Relaxed point defects in La4TiO4Se4 (C2/m)

Each is one defect in a periodic cell, named by the atoms that it adds and removes. Nearby atoms may have rearranged, and its site needn't be the most stable one. Unless it was free, the lattice is the bulk crystal's, which may come from another functional.

Hf in place of one La atom (HfLa15O16Se16Ti4, charge +1), loosely relaxed in r2SCAN:
52
Lattice="8.2677 5.8862 0.0321 4.7051 -3.9241 -8.8426 -3.5626 5.8862 -8.8747" pbc="T T T"
O 1.245 1.959 -15.739
La 3.345 5.844 -14.876
La 8.273 5.92 -14.816
Hf 3.146 1.964 -14.476
Se 5.764 7.812 -14.461
Se 5.569 3.744 -14.421
O 2.291 0.155 -14.092
O 2.294 3.759 -14.087
O 3.504 1.95 -12.517
O 3.571 5.855 -12.483
Se 8.336 3.949 -12.219
Se 8.345 7.833 -12.129
La 5.857 1.961 -11.772
La 5.806 5.887 -11.763
La 5.861 9.809 -11.739
La 2.458 -0.049 -11.629
La 2.47 3.948 -11.614
O 4.851 3.896 -10.751
O 4.841 0.017 -10.739
O 4.858 7.848 -10.741
Se 2.815 1.844 -9.001
Se 2.916 5.852 -9.015
Se 2.866 9.752 -8.998
Ti 4.634 0.17 -8.85
Se 11.271 3.82 -8.947
Ti 4.8 4.105 -8.853
Ti 4.634 8.049 -8.861
Ti -3.259 6.035 -8.84
Se 6.674 -2.029 -8.692
Se 6.501 1.909 -8.7
Se -1.712 3.856 -8.732
Se 6.572 5.801 -8.703
O 4.526 3.931 -6.982
O 4.538 7.892 -6.953
O 4.553 -0.029 -6.948
La 3.568 -1.983 -5.968
La 3.574 1.967 -5.966
La 6.904 3.924 -5.984
La 3.551 5.902 -5.979
La 6.898 7.871 -5.994
Se 1.051 0.035 -5.573
Se 0.855 4.094 -5.604
O 5.805 1.947 -5.239
O 5.807 5.896 -5.228
O 7.172 3.93 -3.596
O 7.135 7.863 -3.591
Se 3.623 3.921 -3.355
Se 3.667 -0.014 -3.337
La 1.126 1.985 -2.903
La 6.062 1.956 -2.851
La 6.09 5.874 -2.826
O 8.515 5.891 -1.831

Hf in place of one La atom (HfLa15O16Se16Ti4, charge +2, atomic moments summing to 0.6 μB), loosely relaxed in r2SCAN:
52
Lattice="8.2677 5.8862 0.0321 4.7051 -3.9241 -8.8426 -3.5626 5.8862 -8.8747" pbc="T T T"
Ti 1.411 2.119 -17.678
O 1.212 1.975 -15.716
La 3.327 5.835 -14.87
La 8.288 5.938 -14.816
Se 5.492 3.43 -14.592
Se 5.77 7.738 -14.451
Hf 3.046 1.971 -14.446
O 2.266 0.131 -14.071
O 2.265 3.793 -14.064
O 3.462 1.95 -12.486
O 3.618 5.834 -12.489
Se 8.287 3.944 -12.294
Se 8.347 7.844 -12.117
La 5.838 1.961 -11.735
La 5.827 5.917 -11.688
La 2.513 7.833 -11.734
La 5.875 9.815 -11.722
La 2.436 -0.051 -11.603
La 2.459 3.954 -11.581
O 4.847 0.009 -10.744
O 4.875 3.899 -10.744
O 4.862 7.865 -10.734
Se 2.84 1.849 -8.994
Se 2.944 5.845 -9.021
Se 2.848 9.753 -8.993
Ti 4.655 0.15 -8.855
Se 11.246 3.819 -8.94
Ti 4.619 8.06 -8.855
Ti 4.83 4.086 -8.844
Se 6.641 -2.014 -8.692
Se 6.526 1.891 -8.697
Se -1.74 3.867 -8.72
Se 6.593 5.804 -8.677
O 4.573 3.911 -6.97
O 4.568 -0.039 -6.942
O 4.55 7.899 -6.947
La 3.628 1.943 -5.976
La 6.952 3.918 -5.986
La 3.64 5.89 -6.006
La 6.885 7.88 -5.992
La 3.545 -1.961 -5.945
Se 0.78 4.377 -5.748
Se 1.059 0.108 -5.565
O 5.843 1.934 -5.245
O 5.856 5.904 -5.228
O -1.108 2 -3.629
O 7.181 3.933 -3.596
Se 3.598 3.912 -3.435
Se 3.674 0.002 -3.321
La 1.138 1.96 -2.861
La 6.101 5.879 -2.836
O 8.501 5.889 -1.82

Hf in place of one La atom (HfLa15O16Se16Ti4, atomic moments summing to 0.8 μB), loosely relaxed in r2SCAN:
52
Lattice="8.2677 5.8862 0.0321 4.7051 -3.9241 -8.8426 -3.5626 5.8862 -8.8747" pbc="T T T"
O 0.96 1.963 -15.833
La 3.312 1.961 -14.902
La 8.262 5.874 -14.823
Se 5.762 7.835 -14.433
Se 5.727 3.844 -14.286
O 2.221 0.011 -14.07
O 2.229 3.914 -14.093
O 3.61 5.862 -12.459
O 3.705 1.966 -12.439
Se 8.296 3.841 -12.075
Se 8.37 7.832 -12.143
La 2.462 -0.034 -11.683
Hf 5.537 1.98 -11.728
La 2.477 3.952 -11.696
La 5.863 5.822 -11.741
La 2.528 7.859 -11.699
La 5.861 9.8 -11.728
O 4.945 3.7 -10.851
O 4.949 0.254 -10.849
O 4.908 7.809 -10.741
Se 2.814 1.961 -8.999
Se 11.241 3.975 -9.047
Se 2.908 5.858 -9.033
Se 2.935 9.807 -9.028
Ti -3.505 5.871 -8.898
Ti 4.705 0.208 -8.831
Se 6.591 1.96 -8.806
Ti 4.72 3.83 -8.817
Ti 4.702 7.716 -8.845
Se 6.525 -1.949 -8.673
Se -1.734 3.94 -8.695
Se 6.533 5.867 -8.693
O 4.55 0.075 -6.972
O 4.537 3.889 -6.959
O 4.519 7.812 -6.94
La 3.564 -1.952 -6.009
La 6.901 0 -5.982
La 6.911 3.929 -5.989
La 6.885 7.848 -5.967
La 3.54 1.978 -5.885
La 3.537 5.874 -5.854
Se 1.054 0.021 -5.572
Se 1.014 4.001 -5.436
O 5.808 1.964 -5.219
O 5.81 5.881 -5.207
O -1.106 1.992 -3.605
O 7.187 3.919 -3.598
Se 3.657 0.014 -3.278
Se 3.611 3.973 -3.243
La 1.136 2.038 -2.852
La 6.087 5.876 -2.811
O 8.478 5.891 -1.879

Hf in place of one La atom (HfLa15O16Se16Ti4, charge +2, atomic moments summing to 0.6 μB), relaxed in HSE06:
52
Lattice="8.2677 5.8862 0.0321 4.7051 -3.9241 -8.8426 -3.5626 5.8862 -8.8747" pbc="T T T"
Ti 1.405 2.117 -17.678
O 1.211 1.978 -15.726
La 3.323 5.835 -14.857
La 8.297 5.946 -14.82
Se 5.502 3.411 -14.588
Hf 3.044 1.972 -14.437
Se 5.769 7.735 -14.443
O 2.265 0.135 -14.069
O 2.266 3.794 -14.062
O 3.45 1.953 -12.481
O 3.62 5.837 -12.485
Se 8.273 3.953 -12.301
Se 8.347 7.851 -12.133
La 5.823 1.96 -11.74
La 5.822 5.924 -11.68
La 2.521 7.836 -11.741
La 5.869 9.817 -11.719
La 2.441 -0.051 -11.609
La 2.467 3.962 -11.589
O 4.847 0.01 -10.735
O 4.879 3.901 -10.735
O 4.865 7.87 -10.725
Se 2.855 1.845 -8.996
Se 2.954 5.839 -9.023
Se 2.857 9.753 -8.992
Ti 4.66 0.14 -8.855
Se 11.251 3.816 -8.94
Ti 4.625 8.061 -8.856
Ti 4.828 4.077 -8.845
Se 6.632 -2.013 -8.698
Se 6.52 1.883 -8.697
Se -1.744 3.864 -8.727
Se 6.582 5.796 -8.673
O 4.571 -0.047 -6.951
O 4.569 3.908 -6.982
O 4.55 7.903 -6.958
La 3.644 1.934 -5.983
La 6.943 3.919 -5.977
La 3.644 5.89 -6.016
La 6.877 7.885 -5.981
La 3.551 -1.968 -5.946
Se 0.796 4.406 -5.739
Se 1.06 0.112 -5.556
O 5.848 1.933 -5.243
O 5.852 5.906 -5.232
O -1.112 2 -3.626
O 7.18 3.935 -3.596
Se 3.577 3.906 -3.44
Se 3.678 -0.005 -3.327
La 1.128 1.96 -2.851
La 6.105 5.878 -2.85
O 8.502 5.89 -1.808

Hf in place of one La atom (HfLa15O16Se16Ti4, charge +1), relaxed in HSE06:
52
Lattice="8.2677 5.8862 0.0321 4.7051 -3.9241 -8.8426 -3.5626 5.8862 -8.8747" pbc="T T T"
O 1.236 1.966 -15.756
La 3.341 5.848 -14.864
La 8.28 5.933 -14.822
Hf 3.137 1.963 -14.468
Se 5.58 3.745 -14.413
Se 5.766 7.805 -14.447
O 2.285 0.162 -14.087
O 2.295 3.761 -14.087
O 3.493 1.956 -12.514
O 3.575 5.86 -12.48
Se 8.331 3.952 -12.226
Se 8.349 7.842 -12.137
La 5.841 1.961 -11.767
La 5.807 5.885 -11.757
La 5.856 9.809 -11.738
La 2.465 -0.048 -11.634
La 2.478 3.957 -11.624
O 4.843 0.016 -10.73
O 4.848 3.9 -10.736
O 4.861 7.847 -10.735
Se 2.829 1.839 -9.007
Se 2.922 5.838 -9.024
Se 2.876 9.749 -8.999
Ti 4.639 0.157 -8.851
Se 11.269 3.813 -8.946
Ti 4.637 8.041 -8.866
Ti 4.795 4.1 -8.847
Ti -3.268 6.038 -8.848
Se 6.663 -2.022 -8.703
Se 6.496 1.9 -8.696
Se -1.727 3.845 -8.744
Se 6.561 5.8 -8.696
O 4.559 -0.038 -6.957
O 4.522 3.924 -6.988
O 4.539 7.898 -6.964
La 3.572 -1.988 -5.971
La 3.59 1.954 -5.969
La 6.894 3.929 -5.974
La 3.565 5.9 -5.987
La 6.894 7.88 -5.978
Se 1.048 0.037 -5.562
Se 0.863 4.111 -5.58
O 5.813 1.95 -5.24
O 5.81 5.901 -5.232
O 7.171 3.931 -3.595
O 7.132 7.865 -3.584
Se 3.614 3.914 -3.362
Se 3.673 -0.02 -3.341
La 1.117 1.988 -2.902
La 6.068 1.958 -2.863
La 6.096 5.873 -2.841
O 8.518 5.891 -1.826

Hf in place of one La atom (HfLa15O16Se16Ti4, atomic moments summing to 0.9 μB), relaxed in HSE06:
52
Lattice="8.2677 5.8862 0.0321 4.7051 -3.9241 -8.8426 -3.5626 5.8862 -8.8747" pbc="T T T"
O 1.225 1.966 -15.733
La 3.325 5.851 -14.858
La 8.278 5.925 -14.831
Hf 3.128 1.961 -14.469
Se 5.58 3.75 -14.41
Se 5.763 7.808 -14.433
O 2.287 0.159 -14.082
O 2.296 3.763 -14.08
O 3.494 1.961 -12.516
O 3.575 5.867 -12.475
Se 8.336 3.955 -12.23
Se 8.353 7.845 -12.143
La 5.846 1.956 -11.774
La 5.81 5.876 -11.725
La 5.853 9.812 -11.732
La 2.494 -0.038 -11.609
La 2.476 3.963 -11.611
O 4.874 0.018 -10.781
O 4.857 3.895 -10.756
O 4.869 7.854 -10.754
Se 2.864 2.003 -9.021
Se 11.219 3.81 -8.956
Se 2.911 5.931 -9.035
Se 2.945 9.816 -9
Ti 4.707 -0.014 -8.855
Ti -3.303 5.964 -8.854
Ti 4.652 7.884 -8.867
Ti 4.761 3.833 -8.85
Se 6.63 -1.995 -8.7
Se 6.552 2.027 -8.69
Se -1.729 3.887 -8.732
Se 6.475 5.885 -8.681
O 4.512 3.909 -6.97
O 4.548 -0.039 -6.916
O 4.531 7.898 -6.949
La 3.575 -1.98 -5.977
La 3.588 1.931 -5.983
La 6.892 3.941 -5.986
La 3.565 5.895 -6.009
La 6.888 7.879 -5.986
Se 1.04 0.042 -5.572
Se 0.854 4.119 -5.594
O 5.818 1.958 -5.236
O 5.802 5.902 -5.231
O 7.169 3.938 -3.595
O 7.13 7.867 -3.588
Se 3.618 3.932 -3.37
Se 3.672 -0.026 -3.33
La 1.124 1.988 -2.907
La 6.068 1.968 -2.856
La 6.095 5.882 -2.831
O 8.52 5.898 -1.833

One interstitial H atom (HLa16O16Se16Ti4, charge +1), loosely relaxed in r2SCAN:
53
Lattice="8.2677 5.8862 0.0321 4.7051 -3.9241 -8.8426 -3.5626 5.8862 -8.8747" pbc="T T T"
O 0.95 1.937 -15.841
La 3.337 1.959 -14.858
La 8.241 5.877 -14.795
Se 5.733 3.925 -14.421
Se 5.731 7.848 -14.434
O 2.2 3.932 -14.089
O 10.493 5.878 -14.08
O 3.604 1.957 -12.479
O 3.577 5.886 -12.482
Se 8.341 3.916 -12.125
Se 8.34 7.882 -12.12
Se 0.004 5.891 -11.917
La 5.841 5.885 -11.764
La 2.457 0.003 -11.729
La 5.854 1.955 -11.749
La 2.564 3.888 -11.721
La 5.81 9.774 -11.722
O 4.836 0.023 -10.723
O 4.882 3.921 -10.742
O 4.858 7.831 -10.741
H 0.691 5.902 -10.596
Se 2.866 1.962 -9.014
Se 11.124 3.955 -8.988
Se 2.866 5.914 -9.013
Se 2.874 9.778 -9.018
Ti -3.435 5.86 -8.881
Ti 4.543 7.849 -8.855
Ti 4.517 0.012 -8.848
Ti 4.872 3.923 -8.847
Se 6.487 -1.991 -8.674
Se 6.508 1.985 -8.678
Se -1.753 3.941 -8.722
Se 6.525 5.866 -8.69
O 4.539 3.952 -6.968
O 4.523 7.846 -6.965
O 4.49 0.007 -6.948
La 3.561 -2.022 -6.008
La 6.876 -0.004 -6.009
La 3.559 2.027 -6.004
La 6.911 3.937 -5.974
La 3.558 5.893 -5.95
La 6.884 7.857 -5.989
Se 1.04 3.926 -5.594
Se 1.181 0.007 -5.407
O 5.774 1.968 -5.23
O 5.814 5.89 -5.222
O 7.16 3.931 -3.604
O 7.139 7.858 -3.602
Se 3.639 3.909 -3.275
La 1.072 2.012 -2.874
La 6.098 1.994 -2.869
La 6.051 5.899 -2.825
O 8.411 5.883 -1.857

One interstitial H atom (HLa16O16Se16Ti4, charge -1), loosely relaxed in r2SCAN:
53
Lattice="8.2677 5.8862 0.0321 4.7051 -3.9241 -8.8426 -3.5626 5.8862 -8.8747" pbc="T T T"
O 1.007 1.963 -15.824
La 3.337 1.964 -14.867
La 8.264 5.893 -14.782
Se 5.754 3.929 -14.422
Se 5.757 7.858 -14.433
O 2.244 0.001 -14.102
O 2.247 3.924 -14.102
O 3.615 1.961 -12.488
O 3.607 5.896 -12.479
Se 8.363 3.929 -12.125
Se 8.361 7.85 -12.126
La 5.847 9.806 -11.78
La 2.523 0.003 -11.707
La 5.848 1.96 -11.723
La 2.523 3.924 -11.7
La 5.836 5.893 -11.719
La 2.506 7.85 -11.712
O 4.872 -0.022 -10.768
O 4.883 3.925 -10.766
O 4.857 7.868 -10.766
Se 2.9 1.974 -9.046
Se 11.156 3.926 -8.989
Se 2.889 5.867 -9.039
Se 2.878 9.811 -9.02
Ti 4.717 -0.132 -8.863
Ti 4.708 3.927 -8.857
Ti -3.499 5.883 -8.88
Ti 4.697 7.973 -8.859
Se -1.663 3.677 -8.752
Se 6.623 -1.715 -8.718
Se 6.511 2.015 -8.673
Se 6.501 5.842 -8.679
H -1.795 5.887 -8.637
O 4.521 -0.023 -6.96
O 4.505 3.931 -6.953
O 4.508 7.874 -6.956
La 3.571 -1.969 -5.95
La 6.892 0.017 -5.991
La 3.559 1.957 -6.011
La 6.878 3.929 -6.01
La 3.549 5.894 -5.985
La 6.88 7.835 -5.998
Se 1.05 -0.006 -5.597
Se 1.044 3.92 -5.594
O 5.788 1.966 -5.231
O 5.787 5.887 -5.228
O 7.167 3.936 -3.609
O 7.174 7.837 -3.606
Se 3.654 -0.003 -3.284
Se 3.654 3.936 -3.293
La 1.157 1.97 -2.948
La 6.087 5.888 -2.832
O 8.52 5.887 -1.875
